Relaxed point defects in IrBi23O36 (P1)

Each is one defect in a periodic cell, named by the atoms that it adds and removes. Nearby atoms may have rearranged, and its site needn't be the most stable one. Unless it was free, the lattice is the bulk crystal's, which may come from another functional.

O in place of one Bi atom (Bi22IrO37, charge -3), loosely relaxed in r2SCAN:
60
Lattice="-10.0241 0.0066 0.041 -4.8798 -0.3128 -9.7302 -4.9203 -9.9661 0.0141" pbc="T T T"
Bi -15.864 -7.421 -9.671
O -6.564 -3.141 -9.447
O -13.565 -7.505 -9.306
O -15.758 -9.632 -8.943
O -13.697 -4.356 -8.793
Bi -12.68 -2.473 -8.511
Bi -13.727 -10.036 -8.282
O -14.147 -0.335 -8.287
O -8.796 -4.883 -8.158
Bi -9.148 -7.049 -7.984
O -9.236 -2.171 -7.986
Bi -12.522 -6.089 -7.893
Bi -15.679 -4.395 -7.457
O -9.374 -9.409 -7.153
O -17.193 -7.413 -7.203
O -11.652 -4.174 -6.689
Bi -17.005 -9.623 -6.568
O -14.239 -5.999 -6.615
Bi -9.417 -3.925 -6.268
O -14.754 -9.613 -6.226
O -12.238 -7.895 -6.241
O -4.672 -3.023 -6.233
O -9.179 -6.127 -5.752
O -6.889 -1.197 -5.802
O -7.059 -4.111 -5.658
Bi -10.856 -9.373 -5.253
Bi -13.989 -7.631 -4.987
O -12.203 -1.531 -4.993
Bi -7.201 -6.434 -4.895
Bi -12.774 -3.647 -4.785
O -7.513 -8.686 -4.718
Ir -6.041 -2.665 -4.619
Bi -9 -1.111 -4.402
O -10.652 -4.116 -4.048
O -12.787 -9.318 -3.899
O -12.979 -6.109 -3.701
O -5.056 -1.019 -3.593
Bi -10.576 -6.228 -3.454
O -7.449 -2.199 -3.224
Bi -2.694 -0.605 -3.155
O -8.318 -5.949 -3.088
O -5.686 -4.219 -3.138
O -5.353 -7.412 -2.657
O -10.402 -0.686 -2.691
O -2.598 -2.722 -2.482
Bi -4.287 -5.752 -1.96
O -10.556 -8.164 -1.794
Bi -7.408 -3.996 -1.821
Bi -6.047 -0.379 -1.61
O -10.961 -5.378 -1.509
Bi -10.655 -3.109 -1.544
Bi -7.373 -7.573 -1.394
Bi -14.398 -9.443 -0.845
O -4.063 -0.69 -0.784
O -6.395 -5.762 -0.709
O -8.911 -1.608 -0.494
O -6.324 -2.704 -0.338
O -13.384 -7.173 -0.207
O -6.253 -8.909 -0.132
Bi -3.892 -2.899 -0.094

O in place of one Bi atom (Bi22IrO37, charge -5), loosely relaxed in r2SCAN:
60
Lattice="-10.0241 0.0066 0.041 -4.8798 -0.3128 -9.7302 -4.9203 -9.9661 0.0141" pbc="T T T"
Bi -15.939 -7.483 -9.637
O -6.672 -2.864 -9.514
O -14.008 -1.248 -9.431
O -13.661 -7.737 -9.251
O -15.965 -9.63 -8.937
O -13.801 -4.166 -8.897
Bi -12.514 -2.597 -8.388
Bi -13.91 -9.953 -8.221
O -8.752 -4.94 -8.173
Bi -5.718 -0.755 -8.201
O -9.354 -2.258 -7.954
Bi -9.122 -7.105 -7.872
Bi -15.583 -4.46 -7.522
Bi -12.511 -6.354 -7.402
O -17.138 -7.512 -7.237
O -12.057 -8.796 -7.145
O -9.37 -9.429 -6.991
O -11.666 -4.192 -6.765
Bi -17.077 -9.69 -6.551
O -14.335 -5.836 -6.439
O -4.73 -2.837 -6.443
Bi -9.29 -4.001 -6.274
O -14.816 -9.642 -6.25
O -6.85 -1.173 -5.796
O -8.902 -6.165 -5.73
O -6.992 -4.098 -5.701
O -11.585 -6.774 -5.53
Bi -11.085 -9.024 -5.264
O -12.286 -1.57 -4.973
Bi -6.944 -6.54 -4.864
Bi -12.814 -3.739 -4.783
O -7.453 -8.707 -4.702
Ir -6.023 -2.633 -4.672
Bi -9 -1.015 -4.562
O -10.697 -4.05 -4.002
O -12.841 -9.372 -3.799
O -5.035 -1.06 -3.589
Bi -10.78 -6.191 -3.461
O -12.95 -5.829 -3.431
O -7.463 -2.286 -3.287
Bi -2.8 -0.63 -3.171
O -5.662 -4.261 -3.141
O -8.063 -6.115 -3.041
O -10.394 -0.655 -2.767
O -5.276 -7.468 -2.478
O -2.634 -2.765 -2.499
Bi -4.257 -5.676 -1.851
Bi -7.455 -4.128 -1.916
O -10.729 -8.187 -1.814
Bi -6.138 -0.436 -1.747
Bi -10.72 -3.096 -1.565
Bi -14.224 -9.177 -1.441
O -11.053 -5.209 -1.364
Bi -7.415 -7.585 -1.298
O -4.177 -0.743 -0.881
O -6.508 -5.781 -0.628
O -6.473 -2.689 -0.431
O -5.931 -8.951 -0.179
O -13.392 -7.224 -0.19
Bi -3.97 -2.852 -0.096

Ir in place of one O atom (Bi23Ir2O35, charge +1, atomic moments summing to 1.9 μB), loosely relaxed in r2SCAN:
60
Lattice="-10.0241 0.0066 0.041 -4.8798 -0.3128 -9.7302 -4.9203 -9.9661 0.0141" pbc="T T T"
Bi -15.961 -7.287 -9.636
O -13.727 -1.352 -9.593
O -6.424 -2.93 -9.538
O -13.507 -7.514 -9.285
O -15.905 -9.693 -9.043
O -13.543 -4.28 -8.804
Bi -5.477 -0.896 -8.458
Bi -12.333 -2.563 -8.396
Bi -13.863 -9.707 -8.173
O -8.74 -4.888 -8.156
Bi -9.159 -7.094 -8.025
Bi -12.424 -6.098 -7.895
O -8.929 -2.047 -7.859
Bi -15.536 -4.435 -7.516
O -7.213 -7.482 -7.195
O -9.546 -9.33 -7.033
O -14.182 -5.914 -6.658
O -11.552 -4.211 -6.656
Bi -17.21 -9.654 -6.541
Ir -7.37 -1.502 -6.534
O -14.979 -9.485 -6.262
O -12.356 -7.886 -6.284
O -4.622 -2.938 -6.312
Bi -9.352 -4.078 -6.213
O -9.206 -6.208 -5.696
O -6.9 -4.272 -5.685
Bi -11.042 -9.429 -5.311
Bi -14.065 -7.555 -4.988
O -12.072 -1.582 -4.958
Bi -7.237 -6.561 -4.879
Bi -12.677 -3.692 -4.751
Ir -6.046 -2.683 -4.777
O -7.546 -8.772 -4.666
Bi -9.212 -1.137 -4.579
O -10.615 -4.138 -3.958
O -13.132 -9.325 -3.868
O -5.049 -1.32 -3.882
O -12.95 -6.121 -3.674
O -7.548 -2.431 -3.504
Bi -10.59 -6.322 -3.389
Bi -2.718 -0.644 -3.166
O -5.612 -4.347 -3.128
O -8.267 -6.078 -2.945
O -5.195 -7.48 -2.537
O -10.569 -0.659 -2.535
O -12.609 -2.809 -2.42
Bi -4.2 -5.646 -1.935
Bi -7.327 -4.065 -1.885
O -10.599 -8.059 -1.701
Bi -10.624 -3.139 -1.703
Bi -14.159 -9.18 -1.507
O -11.045 -5.326 -1.476
Bi -5.941 -0.269 -1.371
Bi -7.322 -7.585 -1.34
O -6.339 -5.792 -0.694
O -3.949 -0.588 -0.726
O -6.255 -2.591 -0.401
O -13.288 -7.197 -0.222
O -5.811 -8.879 -0.1
Bi -3.732 -2.804 -0.03

Ir in place of one O atom (Bi23Ir2O35, charge +3, atomic moments summing to 1.8 μB), relaxed in r2SCAN:
60
Lattice="-10.0241 0.0066 0.041 -4.8798 -0.3128 -9.7302 -4.9203 -9.9661 0.0141" pbc="T T T"
Bi -15.958 -7.259 -9.633
O -6.393 -2.93 -9.521
O -13.837 -1.34 -9.484
O -13.488 -7.588 -9.268
O -15.892 -9.684 -9.007
O -13.564 -4.301 -8.796
Bi -5.593 -0.824 -8.562
Bi -12.371 -2.58 -8.361
Bi -13.889 -9.658 -8.156
O -8.72 -4.9 -8.152
Bi -9.154 -7.082 -8.059
Bi -12.409 -6.106 -7.904
O -8.819 -2.081 -7.809
Bi -15.526 -4.471 -7.512
O -7.231 -7.511 -7.197
O -9.614 -9.388 -7.081
O -14.166 -5.946 -6.681
O -11.538 -4.216 -6.664
Bi -17.246 -9.666 -6.561
Ir -7.316 -1.536 -6.548
O -12.329 -7.913 -6.274
O -4.675 -2.981 -6.257
O -15.019 -9.498 -6.209
Bi -9.359 -4.108 -6.193
O -9.229 -6.235 -5.699
O -6.896 -4.314 -5.612
Bi -11.011 -9.391 -5.314
Bi -14.057 -7.516 -4.982
Bi -7.266 -6.612 -4.882
O -11.952 -1.578 -4.932
Ir -6.146 -2.67 -4.827
O -7.659 -8.81 -4.676
Bi -12.651 -3.703 -4.724
Bi -9.329 -1.08 -4.564
O -10.597 -4.152 -3.962
O -13.124 -9.322 -3.903
O -5.068 -1.408 -3.928
O -12.942 -6.057 -3.698
O -7.588 -2.428 -3.532
Bi -10.571 -6.336 -3.382
Bi -2.698 -0.648 -3.183
O -5.602 -4.312 -3.126
O -8.281 -6.056 -2.948
O -10.522 -0.584 -2.666
O -5.145 -7.459 -2.557
O -12.583 -2.813 -2.407
Bi -4.191 -5.599 -1.955
Bi -7.31 -4.06 -1.881
O -10.591 -8.05 -1.676
Bi -10.603 -3.184 -1.696
Bi -14.086 -9.107 -1.551
O -11.04 -5.32 -1.477
Bi -7.332 -7.57 -1.363
Bi -5.892 -0.266 -1.332
O -6.356 -5.78 -0.7
O -3.908 -0.558 -0.616
O -6.281 -2.546 -0.367
O -5.778 -8.845 -0.2
O -13.265 -7.194 -0.246
Bi -3.702 -2.816 -0.004

Ir in place of one O atom (Bi23Ir2O35, charge +5), loosely relaxed in r2SCAN:
60
Lattice="-10.0241 0.0066 0.041 -4.8798 -0.3128 -9.7302 -4.9203 -9.9661 0.0141" pbc="T T T"
Bi -15.951 -7.311 -9.65
O -6.418 -2.952 -9.453
O -13.519 -7.554 -9.406
O -13.982 -1.342 -9.412
O -15.984 -9.81 -9.057
O -13.727 -4.274 -8.784
Bi -5.689 -0.753 -8.527
Bi -12.452 -2.584 -8.376
Bi -13.953 -9.792 -8.173
Bi -9.213 -7.091 -8.121
O -8.741 -4.929 -8.146
Bi -12.525 -6.196 -7.953
O -8.8 -2.082 -7.811
Bi -15.517 -4.409 -7.486
O -7.306 -7.585 -7.267
O -9.649 -9.348 -7.124
O -14.326 -6.117 -6.85
O -11.717 -4.234 -6.672
Ir -7.148 -1.804 -6.578
Bi -17.307 -9.706 -6.545
O -12.464 -8.009 -6.42
Bi -9.578 -4.14 -6.26
O -15.051 -9.632 -6.198
O -4.58 -3.147 -6.028
O -9.382 -6.283 -5.789
O -7.211 -3.513 -5.543
Bi -11.113 -9.324 -5.377
Bi -14.153 -7.568 -5.024
Bi -7.398 -6.621 -5.024
O -11.861 -1.56 -4.859
O -7.627 -8.719 -4.693
Bi -12.623 -3.694 -4.642
Bi -9.355 -1.134 -4.627
Ir -5.846 -2.588 -4.474
O -13.166 -9.342 -4.027
O -4.677 -1.322 -3.982
O -10.545 -4.174 -3.926
O -12.956 -6.14 -3.792
Bi -10.609 -6.369 -3.397
O -5.803 -4.264 -3.441
O -7.181 -2.074 -3.206
Bi -2.5 -0.621 -3.053
O -8.304 -6.116 -3.035
O -10.332 -0.747 -2.656
O -5.109 -7.572 -2.609
O -2.523 -2.755 -2.358
Bi -4.142 -5.753 -1.97
Bi -7.377 -4.049 -1.911
O -10.644 -8.112 -1.701
Bi -14.05 -9.192 -1.552
Bi -10.587 -3.232 -1.595
Bi -7.38 -7.557 -1.467
O -11.14 -5.362 -1.474
Bi -5.887 -0.318 -1.37
O -6.341 -5.737 -0.896
O -3.909 -0.635 -0.667
O -13.315 -7.112 -0.371
O -6.415 -2.614 -0.405
O -5.805 -8.936 -0.29
Bi -3.704 -2.851 -0.016

Ir in place of one O atom (Bi23Ir2O35, charge -1), loosely relaxed in r2SCAN:
60
Lattice="-10.0241 0.0066 0.041 -4.8798 -0.3128 -9.7302 -4.9203 -9.9661 0.0141" pbc="T T T"
Bi -15.969 -7.401 -9.648
O -6.483 -2.879 -9.583
O -13.514 -7.436 -9.346
O -15.97 -9.681 -9.065
O -13.537 -4.279 -8.829
Bi -12.344 -2.553 -8.448
Bi -5.509 -0.948 -8.417
O -8.774 -4.903 -8.176
Bi -13.871 -9.754 -8.135
Bi -9.185 -7.104 -8.027
Bi -12.461 -6.099 -7.909
O -9 -2.058 -7.915
Bi -15.579 -4.447 -7.488
O -7.225 -7.478 -7.22
O -9.522 -9.334 -7.072
O -14.23 -5.947 -6.68
O -11.575 -4.179 -6.678
Bi -17.213 -9.667 -6.567
Ir -7.347 -1.528 -6.558
O -12.399 -7.91 -6.331
O -4.579 -2.997 -6.289
O -14.989 -9.524 -6.239
Bi -9.34 -4.065 -6.245
O -9.211 -6.202 -5.712
O -6.926 -4.289 -5.723
Bi -11.024 -9.505 -5.323
Bi -14.073 -7.604 -5.009
O -12.169 -1.583 -4.98
Bi -7.235 -6.547 -4.9
Bi -12.74 -3.682 -4.796
O -7.592 -8.767 -4.705
Ir -6.012 -2.667 -4.727
Bi -9.147 -1.212 -4.528
O -10.628 -4.122 -3.977
O -13.119 -9.35 -3.878
O -12.965 -6.181 -3.687
O -5.049 -1.108 -3.677
Bi -10.622 -6.318 -3.395
O -7.524 -2.324 -3.358
O -5.647 -4.318 -3.152
Bi -2.818 -0.642 -3.179
O -8.274 -6.107 -2.967
O -5.225 -7.511 -2.56
O -10.508 -0.727 -2.578
O -2.619 -2.813 -2.488
Bi -4.228 -5.686 -1.948
Bi -7.365 -4.054 -1.904
O -10.598 -8.101 -1.775
Bi -10.653 -3.148 -1.727
Bi -14.184 -9.25 -1.49
O -11.087 -5.346 -1.493
Bi -6.019 -0.343 -1.535
Bi -7.343 -7.587 -1.36
O -4.028 -0.655 -0.816
O -6.318 -5.811 -0.72
O -6.267 -2.647 -0.434
O -13.335 -7.191 -0.229
O -5.861 -8.962 -0.112
Bi -3.775 -2.802 -0.103
O -8.882 -1.118 0.03

Ir in place of one O atom (Bi23Ir2O35, charge -3), loosely relaxed in r2SCAN:
60
Lattice="-10.0241 0.0066 0.041 -4.8798 -0.3128 -9.7302 -4.9203 -9.9661 0.0141" pbc="T T T"
O -6.543 -2.802 -9.672
Bi -15.958 -7.373 -9.615
O -13.52 -7.436 -9.352
O -16.039 -9.695 -9.079
O -13.621 -4.273 -8.871
Bi -12.516 -2.5 -8.458
Bi -5.536 -0.99 -8.434
O -8.599 -4.924 -8.176
Bi -13.831 -9.78 -8.099
Bi -9.183 -7.107 -8.015
Bi -12.508 -6.052 -7.927
O -9.016 -2.101 -7.947
Bi -15.669 -4.289 -7.395
O -7.224 -7.505 -7.218
O -9.468 -9.318 -7.101
O -11.566 -4.081 -6.781
O -14.289 -5.948 -6.724
Bi -17.215 -9.678 -6.596
Ir -7.315 -1.511 -6.578
O -12.388 -7.886 -6.366
Bi -9.235 -4.035 -6.283
O -15.004 -9.454 -6.239
O -4.541 -3.194 -5.956
O -9.191 -6.213 -5.723
O -6.96 -4.392 -5.561
Bi -10.991 -9.502 -5.333
Bi -14.056 -7.57 -5.042
O -12.164 -1.608 -4.999
Bi -7.23 -6.598 -4.875
Bi -12.643 -3.734 -4.811
O -7.639 -8.833 -4.706
Ir -6.092 -2.717 -4.642
Bi -9.13 -1.201 -4.539
O -10.479 -4.109 -3.964
O -13.096 -9.341 -3.903
O -12.918 -6.204 -3.666
O -5.101 -1.113 -3.704
Bi -10.555 -6.316 -3.375
O -7.625 -2.318 -3.29
Bi -2.872 -0.681 -3.217
O -8.252 -6.099 -2.956
O -5.618 -4.275 -3.034
O -10.516 -0.72 -2.676
O -5.262 -7.441 -2.633
O -12.632 -2.847 -2.498
Bi -4.206 -5.694 -1.951
O -10.577 -8.082 -1.75
Bi -7.364 -4.051 -1.828
Bi -10.629 -3.117 -1.741
Bi -14.188 -9.257 -1.525
O -11.043 -5.339 -1.472
Bi -6.069 -0.317 -1.459
Bi -7.316 -7.61 -1.342
O -4.05 -0.672 -0.82
O -6.305 -5.828 -0.675
O -6.304 -2.608 -0.373
O -8.876 -1.167 -0.265
O -5.839 -8.917 -0.175
O -13.322 -7.218 -0.208
Bi -3.814 -2.803 -0.13

Ir in place of one O atom (Bi23Ir2O35, charge +2, atomic moments summing to 0.9 μB), loosely relaxed in r2SCAN:
60
Lattice="-10.0241 0.0066 0.041 -4.8798 -0.3128 -9.7302 -4.9203 -9.9661 0.0141" pbc="T T T"
Bi -15.97 -7.26 -9.631
O -13.734 -1.338 -9.558
O -6.403 -2.964 -9.52
O -13.495 -7.595 -9.228
O -15.864 -9.688 -9.013
O -13.53 -4.306 -8.823
Bi -5.495 -0.888 -8.476
Bi -12.338 -2.573 -8.397
Bi -13.852 -9.651 -8.176
O -8.749 -4.905 -8.146
Bi -9.158 -7.106 -8.03
Bi -12.393 -6.089 -7.891
O -8.909 -2.105 -7.813
Bi -15.516 -4.483 -7.568
O -7.221 -7.498 -7.188
O -9.572 -9.353 -7.011
O -11.525 -4.22 -6.651
O -14.129 -5.89 -6.641
Bi -17.207 -9.662 -6.541
Ir -7.421 -1.482 -6.549
O -4.692 -2.881 -6.448
O -14.987 -9.436 -6.268
O -12.322 -7.879 -6.246
Bi -9.357 -4.105 -6.19
O -9.22 -6.236 -5.684
O -6.843 -4.314 -5.679
Bi -11.037 -9.39 -5.304
Bi -14.068 -7.519 -4.977
Bi -7.249 -6.593 -4.871
Ir -6.131 -2.657 -4.913
O -12.044 -1.579 -4.948
O -7.558 -8.794 -4.654
Bi -12.684 -3.694 -4.745
Bi -9.261 -1.11 -4.564
O -10.645 -4.153 -3.967
O -5.064 -1.457 -3.973
O -13.142 -9.308 -3.871
O -12.955 -6.073 -3.67
O -7.599 -2.46 -3.585
Bi -10.589 -6.33 -3.375
Bi -2.7 -0.646 -3.169
O -5.612 -4.365 -3.146
O -8.283 -6.062 -2.943
O -5.186 -7.464 -2.533
O -10.59 -0.62 -2.536
O -12.61 -2.82 -2.425
Bi -4.213 -5.61 -1.942
Bi -7.323 -4.052 -1.922
O -10.593 -8.049 -1.673
Bi -10.627 -3.157 -1.707
Bi -14.136 -9.144 -1.511
O -11.043 -5.32 -1.47
Bi -7.303 -7.582 -1.332
Bi -5.903 -0.26 -1.327
O -6.371 -5.777 -0.681
O -3.916 -0.562 -0.63
O -6.247 -2.56 -0.401
O -13.27 -7.209 -0.218
O -5.784 -8.842 -0.108
Bi -3.722 -2.828 0.002

Ir in place of one O atom (Bi23Ir2O35, charge +4, atomic moments summing to 0.9 μB), loosely relaxed in r2SCAN:
60
Lattice="-10.0241 0.0066 0.041 -4.8798 -0.3128 -9.7302 -4.9203 -9.9661 0.0141" pbc="T T T"
Bi -15.944 -7.305 -9.643
O -6.426 -2.924 -9.47
O -13.525 -7.538 -9.41
O -13.969 -1.35 -9.406
O -15.972 -9.763 -9.025
O -13.722 -4.284 -8.792
Bi -5.675 -0.77 -8.51
Bi -12.45 -2.608 -8.356
Bi -13.935 -9.809 -8.157
O -8.759 -4.925 -8.161
Bi -9.214 -7.088 -8.117
Bi -12.525 -6.202 -7.946
O -8.804 -2.084 -7.832
Bi -15.522 -4.402 -7.486
O -7.302 -7.571 -7.268
O -9.63 -9.355 -7.122
O -14.33 -6.119 -6.843
O -11.728 -4.252 -6.669
Bi -17.282 -9.703 -6.558
Ir -7.135 -1.805 -6.56
O -12.453 -8.006 -6.407
Bi -9.573 -4.12 -6.267
O -15.029 -9.647 -6.198
O -4.527 -3.149 -6.077
O -9.362 -6.262 -5.79
O -7.231 -3.549 -5.554
Bi -11.104 -9.366 -5.367
Bi -14.143 -7.587 -5.026
Bi -7.385 -6.605 -5.023
O -11.886 -1.573 -4.879
O -7.6 -8.709 -4.705
Bi -12.641 -3.697 -4.649
Bi -9.308 -1.166 -4.592
Ir -5.825 -2.611 -4.502
O -13.153 -9.351 -4.004
O -4.739 -1.254 -3.951
O -10.546 -4.166 -3.929
O -12.963 -6.155 -3.786
Bi -10.612 -6.363 -3.4
O -5.769 -4.263 -3.412
O -7.228 -2.108 -3.226
Bi -2.542 -0.627 -3.091
O -8.299 -6.129 -3.044
O -10.355 -0.738 -2.658
O -5.12 -7.575 -2.609
O -2.537 -2.752 -2.37
Bi -4.163 -5.747 -1.97
Bi -7.378 -4.009 -1.916
O -10.634 -8.089 -1.7
Bi -10.597 -3.218 -1.611
Bi -14.074 -9.195 -1.547
Bi -7.383 -7.551 -1.467
O -11.132 -5.351 -1.48
Bi -5.921 -0.299 -1.357
O -6.326 -5.75 -0.897
O -3.932 -0.634 -0.689
O -13.32 -7.112 -0.362
O -6.391 -2.638 -0.374
O -5.817 -8.944 -0.266
Bi -3.721 -2.838 -0.031

Ir in place of one O atom (Bi23Ir2O35, charge -2, atomic moments summing to 0.9 μB), loosely relaxed in r2SCAN:
60
Lattice="-10.0241 0.0066 0.041 -4.8798 -0.3128 -9.7302 -4.9203 -9.9661 0.0141" pbc="T T T"
Bi -15.966 -7.42 -9.627
O -6.519 -2.805 -9.62
O -13.502 -7.437 -9.345
O -16.068 -9.722 -9.107
O -13.578 -4.264 -8.84
Bi -12.413 -2.513 -8.482
Bi -5.472 -0.975 -8.423
O -8.669 -4.908 -8.16
Bi -13.845 -9.788 -8.09
Bi -9.181 -7.095 -8.014
Bi -12.476 -6.071 -7.923
O -9.058 -2.094 -7.906
Bi -15.613 -4.401 -7.469
O -7.217 -7.482 -7.21
O -9.49 -9.29 -7.08
O -14.286 -5.958 -6.726
O -11.56 -4.134 -6.718
Bi -17.215 -9.665 -6.578
Ir -7.318 -1.436 -6.566
O -12.388 -7.839 -6.326
Bi -9.29 -4.041 -6.261
O -15.001 -9.485 -6.214
O -4.565 -3.072 -6.186
O -9.198 -6.197 -5.708
O -6.922 -4.369 -5.66
Bi -10.989 -9.437 -5.315
Bi -14.065 -7.593 -5.006
O -12.172 -1.597 -4.987
Bi -7.237 -6.572 -4.875
Bi -12.692 -3.703 -4.805
O -7.631 -8.804 -4.705
Ir -6.061 -2.69 -4.738
Bi -9.143 -1.194 -4.521
O -10.562 -4.11 -3.964
O -13.106 -9.341 -3.885
O -5.067 -1.123 -3.764
O -12.947 -6.184 -3.664
Bi -10.605 -6.303 -3.383
O -7.568 -2.345 -3.356
Bi -2.857 -0.657 -3.202
O -5.637 -4.348 -3.097
O -8.263 -6.112 -2.945
O -5.244 -7.485 -2.573
O -10.517 -0.724 -2.631
O -2.624 -2.826 -2.506
Bi -4.223 -5.694 -1.933
Bi -7.363 -4.062 -1.885
O -10.584 -8.096 -1.764
Bi -10.653 -3.123 -1.724
Bi -14.179 -9.273 -1.497
O -11.069 -5.345 -1.466
Bi -6.04 -0.321 -1.493
Bi -7.321 -7.605 -1.343
O -4.041 -0.666 -0.809
O -6.313 -5.831 -0.675
O -6.276 -2.641 -0.422
O -13.324 -7.217 -0.201
O -8.865 -1.187 -0.191
O -5.844 -8.985 -0.126
Bi -3.796 -2.793 -0.092

Bi in place of one O atom (Bi24IrO35, charge +1), loosely relaxed in r2SCAN:
60
Lattice="-10.0241 0.0066 0.041 -4.8798 -0.3128 -9.7302 -4.9203 -9.9661 0.0141" pbc="T T T"
O -6.64 -2.616 -9.489
O -13.807 -1.377 -9.546
O -13.48 -7.662 -9.29
O -16.027 -9.624 -8.973
O -13.489 -4.327 -8.809
Bi -5.494 -0.9 -8.524
Bi -14.055 -10.087 -8.394
Bi -12.239 -2.634 -8.37
O -8.493 -4.811 -8.193
Bi -9.104 -6.979 -8.147
O -9.592 -2.241 -8.072
Bi -12.424 -6.172 -7.926
Bi -15.508 -4.523 -7.514
O -9.525 -9.059 -7.196
O -17.19 -7.443 -7.234
Bi -17.212 -9.611 -6.735
O -14.216 -6.064 -6.698
O -11.496 -4.196 -6.672
Bi -9.188 -4.001 -6.309
O -14.592 -3.041 -6.28
O -15.046 -9.649 -6.222
O -12.088 -7.693 -6.157
O -9.148 -6.166 -5.765
Bi -7.104 -0.875 -5.826
O -6.873 -4.329 -5.722
Bi -10.256 -8.641 -5.201
Bi -13.903 -7.682 -5.027
Bi -7.179 -6.555 -4.902
O -12.135 -1.524 -4.919
O -7.829 -8.775 -4.835
Bi -12.694 -3.683 -4.8
Ir -5.969 -2.805 -4.655
Bi -9.849 -1.27 -4.546
O -13.088 -9.701 -4.106
O -10.57 -3.822 -3.879
O -12.98 -6.113 -3.713
O -5.001 -1.294 -3.564
Bi -10.641 -6.154 -3.269
O -7.36 -2.417 -3.199
O -5.725 -4.601 -3.146
Bi -2.929 -0.649 -3.064
O -8.275 -6.19 -2.996
O -5.158 -7.593 -2.6
O -10.58 -0.691 -2.605
O -2.652 -2.754 -2.438
Bi -4.258 -5.715 -1.994
O -10.715 -8.027 -1.902
Bi -7.448 -4.19 -1.89
Bi -6.229 -0.699 -1.858
Bi -10.696 -3.063 -1.617
Bi -14.099 -9.2 -1.506
Bi -7.353 -7.647 -1.357
O -11.157 -5.197 -1.397
O -4.225 -0.712 -0.841
O -6.327 -5.903 -0.682
O -6.367 -2.67 -0.552
O -13.297 -7.359 -0.258
O -5.813 -9.011 -0.214
Bi -3.889 -2.891 -0.136
Bi -11.053 -7.155 0.027

Bi in place of one O atom (Bi24IrO35, charge +3), loosely relaxed in r2SCAN:
60
Lattice="-10.0241 0.0066 0.041 -4.8798 -0.3128 -9.7302 -4.9203 -9.9661 0.0141" pbc="T T T"
Bi -15.996 -7.491 -9.618
O -13.902 -1.478 -9.455
O -13.505 -7.66 -9.261
O -6.689 -2.791 -9.322
O -16.022 -9.737 -9.148
O -13.47 -4.366 -8.815
Bi -13.997 -10.03 -8.606
Bi -12.263 -2.597 -8.445
O -8.761 -4.993 -8.276
Bi -5.512 -1.002 -8.278
Bi -9.145 -7.173 -8.099
O -9.481 -2.237 -8.041
Bi -12.465 -6.125 -7.919
Bi -15.54 -4.491 -7.498
O -17.159 -7.529 -7.369
O -9.403 -9.362 -6.9
Bi -16.925 -9.615 -6.672
O -11.519 -4.249 -6.631
O -4.754 -2.671 -6.607
O -14.773 -9.318 -6.499
O -14.117 -5.873 -6.526
Bi -9.28 -4.066 -6.44
O -11.974 -8.089 -5.962
Bi -7.518 -0.358 -5.904
O -6.887 -4.071 -5.802
O -9.081 -6.323 -5.734
Bi -9.773 -8.575 -4.983
Ir -6.119 -2.353 -4.991
Bi -13.906 -7.628 -4.944
O -7.527 -8.652 -4.79
Bi -7.059 -6.341 -4.799
Bi -12.628 -3.679 -4.763
O -11.907 -1.541 -4.85
Bi -9.647 -1.71 -4.188
O -13.157 -9.611 -3.967
O -5.005 -0.855 -3.875
O -10.548 -3.826 -3.839
O -12.905 -5.981 -3.699
O -7.441 -2.355 -3.386
Bi -10.666 -6.149 -3.183
O -5.753 -4.705 -3.181
O -8.233 -6.2 -2.982
Bi -2.769 -0.696 -3.032
O -5.109 -7.61 -2.566
O -2.628 -2.79 -2.395
O -10.497 -0.904 -2.419
Bi -7.396 -4.118 -1.966
Bi -6.168 -0.423 -1.957
O -10.741 -8.097 -1.912
Bi -4.268 -5.709 -1.946
Bi -14.121 -9.225 -1.365
Bi -7.276 -7.633 -1.289
O -11.199 -5.272 -1.323
Bi -10.731 -3.119 -1.322
O -4.206 -0.755 -1.002
O -6.349 -5.852 -0.605
O -6.359 -2.648 -0.583
O -13.323 -7.336 -0.268
Bi -3.998 -2.923 -0.151
O -5.78 -8.979 -0.084

Bi in place of one O atom (Bi24IrO35, charge +5), loosely relaxed in r2SCAN:
60
Lattice="-10.0241 0.0066 0.041 -4.8798 -0.3128 -9.7302 -4.9203 -9.9661 0.0141" pbc="T T T"
Bi -15.83 -7.354 -9.582
O -6.586 -2.793 -9.435
O -13.968 -1.359 -9.385
O -13.454 -7.698 -9.202
O -15.88 -9.687 -8.975
O -13.521 -4.358 -8.887
Bi -12.408 -2.624 -8.378
Bi -5.692 -0.86 -8.421
Bi -9.075 -7.059 -8.298
O -8.599 -4.908 -8.21
Bi -13.904 -9.981 -8.123
Bi -12.392 -6.128 -7.917
Bi -15.603 -4.628 -7.78
O -9.267 -2.199 -7.835
O -17.202 -7.522 -7.302
O -9.591 -9.191 -7.087
Bi -17.285 -9.641 -6.734
O -14.148 -5.938 -6.68
O -11.455 -4.231 -6.654
O -4.983 -2.871 -6.641
Bi -9.246 -4.046 -6.331
O -12.085 -7.803 -6.2
O -15.079 -9.57 -6.144
O -6.77 -4.641 -5.91
O -9.164 -6.38 -5.766
Bi -10.116 -8.264 -5.262
Bi -13.862 -7.55 -5.022
Bi -7.106 -6.609 -4.852
Ir -5.69 -3.327 -4.863
O -12.117 -1.512 -4.94
Bi -6.755 -0.865 -4.908
O -7.879 -8.789 -4.841
Bi -12.607 -3.762 -4.725
Bi -9.94 -1.207 -4.625
O -13.194 -9.608 -3.873
O -10.595 -3.915 -3.875
O -7.383 -2.686 -3.925
O -5.016 -1.525 -3.814
O -12.915 -5.974 -3.703
O -5.72 -4.453 -3.181
Bi -10.545 -6.055 -3.131
Bi -3.003 -0.679 -3.142
O -8.248 -6.009 -3.024
O -10.688 -0.59 -2.723
O -5.122 -7.519 -2.61
O -2.658 -2.766 -2.467
Bi -4.211 -5.676 -1.96
Bi -7.426 -4.093 -1.896
O -10.453 -8.026 -1.715
Bi -10.706 -2.951 -1.563
Bi -14.178 -9.203 -1.549
Bi -7.364 -7.638 -1.307
O -10.977 -5.145 -1.274
Bi -5.985 -0.229 -1.298
O -6.397 -5.758 -0.789
O -3.995 -0.589 -0.619
O -6.379 -2.496 -0.461
O -13.182 -7.252 -0.394
O -5.836 -8.914 -0.192
Bi -3.902 -2.842 -0.03
